Relaxed crystal structures

RuW5N6 (I4/mmm), relaxed in r2SCAN:
{"group": "I4/mmm", "cell": {"a": 5.792, "c": 8.121}, "sites": [["Ru", "2a", 0, 0, 0], ["W", "2b", 0, 0, 0.5], ["W", "8f", 0.25, 0.25, 0.25], ["N", "8h", 0.2503, 0.2503, 0], ["N", "4d", 0, 0.5, 0.25]]}

CuW8N12 (P312), relaxed in r2SCAN:
{"group": "P312", "cell": {"a": 4.985, "c": 10.307}, "sites": [["W", "1a", 0, 0, 0], ["W", "1d", "1/3", "2/3", 0.5], ["Cu", "1f", "2/3", "1/3", 0.5], ["W", "6l", 0.3365, 0.0028, 0.2437], ["N", "6l", 0.6744, -0.0021, 0.1206], ["N", "6l", 0.6576, -0.0115, 0.3695]]}

KW6Te8 (R-3), relaxed in r2SCAN:
{"group": "R-3", "cell": {"a": 10.325, "c": 12.996}, "sites": [["K", "3a", 0, 0, 0], ["W", "18f", 0.0068, 0.1533, 0.4145], ["Te", "18f", 0.3245, 0.306, 0.416], ["Te", "6c", 0, 0, 0.2433]]}

KW5ReAsTe7 (P1), relaxed in r2SCAN:
{"group": "P1", "cell": {"a": 7.277, "b": 7.322, "c": 7.296, "alpha": 89.53, "beta": 88.95, "gamma": 89.35}, "sites": [["K", "1a", 0, 0, 0], ["As", "1a", 0.2469, 0.2423, 0.2307], ["Te", "1a", 0.7529, 0.747, 0.7449], ["Re", "1a", 0.4055, 0.5435, 0.2494], ["W", "1a", 0.2489, 0.4034, 0.5459], ["W", "1a", 0.5405, 0.2391, 0.403], ["W", "1a", 0.5711, 0.426, 0.7259], ["W", "1a", 0.7284, 0.5643, 0.425], ["W", "1a", 0.4286, 0.7224, 0.5697], ["Te", "1a", 0.7239, 0.3823, 0.0949], ["Te", "1a", 0.0993, 0.7247, 0.3842], ["Te", "1a", 0.3893, 0.0942, 0.7289], ["Te", "1a", 0.2472, 0.5829, 0.8848], ["Te", "1a", 0.885, 0.2401, 0.5742], ["Te", "1a", 0.5874, 0.8732, 0.2427]]}

NaW5ReAsTe7 (P1), relaxed in r2SCAN:
{"group": "P1", "cell": {"a": 7.2, "b": 7.243, "c": 7.199, "alpha": 91.44, "beta": 89.46, "gamma": 90.74}, "sites": [["Na", "1a", 0.006, 0.004, 0.002], ["As", "1a", 0.2472, 0.2395, 0.2069], ["Te", "1a", 0.7661, 0.7718, 0.7415], ["Re", "1a", 0.4119, 0.5461, 0.2312], ["W", "1a", 0.2499, 0.4139, 0.5296], ["W", "1a", 0.5411, 0.2436, 0.389], ["W", "1a", 0.5757, 0.4441, 0.7176], ["W", "1a", 0.7383, 0.5748, 0.4154], ["W", "1a", 0.4382, 0.738, 0.5582], ["Te", "1a", 0.7361, 0.3804, 0.0813], ["Te", "1a", 0.1092, 0.7371, 0.3653], ["Te", "1a", 0.3832, 0.1106, 0.7201], ["Te", "1a", 0.2481, 0.604, 0.8713], ["Te", "1a", 0.8856, 0.2499, 0.5652], ["Te", "1a", 0.6024, 0.8774, 0.2273]]}

RbW5ReAsTe7 (P1), relaxed in r2SCAN:
{"group": "P1", "cell": {"a": 7.324, "b": 7.371, "c": 7.348, "alpha": 89.06, "beta": 88.7, "gamma": 88.87}, "sites": [["Rb", "1a", 0, 0, 0], ["As", "1a", 0.2502, 0.2472, 0.2356], ["Te", "1a", 0.7497, 0.7417, 0.7422], ["Re", "1a", 0.405, 0.5457, 0.2529], ["W", "1a", 0.2516, 0.4025, 0.5483], ["W", "1a", 0.5427, 0.2414, 0.4036], ["W", "1a", 0.5722, 0.4232, 0.7245], ["W", "1a", 0.7262, 0.5642, 0.4244], ["W", "1a", 0.4273, 0.7194, 0.5711], ["Te", "1a", 0.7198, 0.3873, 0.0952], ["Te", "1a", 0.098, 0.7215, 0.39], ["Te", "1a", 0.3948, 0.0923, 0.7261], ["Te", "1a", 0.2507, 0.578, 0.8865], ["Te", "1a", 0.8871, 0.2424, 0.5712], ["Te", "1a", 0.5828, 0.8746, 0.2469]]}

KW5ReAsTe7 (P1), relaxed in r2SCAN:
{"group": "P1", "cell": {"a": 7.296, "b": 7.169, "c": 7.399, "alpha": 88.82, "beta": 89.08, "gamma": 89.26}, "sites": [["K", "1a", 0, 0, 0], ["Te", "1a", 0.288, 0.2454, 0.1989], ["Te", "1a", 0.8068, 0.759, 0.7172], ["Re", "1a", 0.4674, 0.5712, 0.2253], ["W", "1a", 0.3043, 0.4202, 0.52], ["W", "1a", 0.6021, 0.2509, 0.3814], ["W", "1a", 0.6241, 0.4335, 0.6982], ["W", "1a", 0.7824, 0.5832, 0.3999], ["W", "1a", 0.4874, 0.7479, 0.5389], ["Te", "1a", 0.7747, 0.4047, 0.0728], ["Te", "1a", 0.1542, 0.7472, 0.3585], ["Te", "1a", 0.4339, 0.1056, 0.7078], ["Te", "1a", 0.3059, 0.6077, 0.8521], ["Te", "1a", 0.9336, 0.2494, 0.5652], ["As", "1a", 0.6306, 0.8852, 0.2448]]}

KW5ReAsTe7 (Pm), relaxed in r2SCAN:
{"group": "Pm", "cell": {"a": 10.528, "b": 4.511, "c": 10.54, "beta": 118.14}, "sites": [["K", "1a", 0, 0, 0], ["W", "1a", 0.3328, 0, 0.5269], ["W", "1a", 0.4925, 0, 0.811], ["W", "1b", 0.1974, 0.5, 0.5453], ["W", "1b", 0.3551, 0.5, 0.8293], ["W", "1b", 0.4829, 0.5, 0.6592], ["Re", "1a", 0.2069, 0, 0.6933], ["As", "1a", 0.5812, 0, 0.3174], ["Te", "1a", 0.027, 0, 0.3953], ["Te", "1a", 0.3646, 0, 0.9996], ["Te", "1a", 0.6394, 0, 0.6384], ["Te", "1b", 0.0525, 0.5, 0.7197], ["Te", "1b", 0.3139, 0.5, 0.3504], ["Te", "1b", 0.6655, 0.5, 0.9638], ["Te", "1b", 0.7192, 0.5, 0.3373]]}
